Monoclinic Gd3CuAg2O6 from first principles

This crystal was derived from GdCuO2 (R-3m; itself a constructed crystal) by replacing 66.7% of the Cu by Ag in an ordered pattern.

PBEsol: plane-wave DFT, gave the structure
HSE06: hybrid DFT, relaxed for itself
MACE-MPA-0: machine-learned potential, relaxed for itself

Computing times, on virtual CPUs of a shared AMD EPYC server
Method | k-points | One run
PBEsol | 5×5×5 | 2.8 min on 1 CPU
r2SCAN | 5×5×5 | 2.5 min on 2 CPUs
HSE06 | 3×3×3 | 81 s on 2 CPUs
DD-RSH-CAM | 3×3×3 | 2.4 min on 2 CPUs
MACE-MPA-0 | n/a | under 1 s on 1 CPU
One run is the wall time to compute the 12-atom cell from scratch, at fixed geometry with those k-points, plus any analysis of its bands, orbitals and charges, which differs between methods. One run of DD-RSH-CAM leaves out the run for its permittivity. Semilocal runs correct the energies, forces and stresses of HSE06 for a coarse k-mesh, and a single run's time leaves them out.

PBEsol: Without U the 4f levels lie too near the Fermi level. HSE06: An open 4f shell can settle in one of several states, which need not be the lowest. The HSE06 k-mesh is coarse, which can put its gap about 0.05 eV off. Bulk Gd3CuAg2O6 was computed with parallel spins. At its relaxed geometry under PBEsol, the lower of two antiparallel starts ends within 15 meV per magnetic atom, so the true order is left open.

{"space_group": "C2/m (No. 12)", "abc_angstrom": [6.199, 10.71, 6.294], "angles": [90, 109.02, 90], "sites": [["O", "8j", 0.3861, 0.3342, 0.1626], ["O", "4i", 0.3992, 0, 0.1925], ["Cu", "2d", 0, 0.5, 0.5], ["Ag", "4h", 0, 0.1656, 0.5], ["Gd", "2a", 0, 0, 0], ["Gd", "4g", 0, 0.3346, 0]]}

Property | Method and value
Band gap (eV) | PBEsol gives 2.18, HSE06 gives 3.61
Formation energy (eV/atom) | PBEsol gives −2.259, HSE06 gives −2.304, MACE-MPA-0 gives −2.369
Spin moment per atom (μB) | PBEsol gives 1.75, HSE06 gives 1.75
Volume per atom (Å³) | PBEsol gives 16.46, HSE06 gives 16.94, MACE-MPA-0 gives 17.30

In PBEsol the valence edge is mainly Cu d and O p.

At 0 K, PBEsol finds no imaginary vibration at the zone centre. Its PBEsol energy of mixing from GdCuO2 and GdAgO2 in the R-3m structure is +11 meV/atom.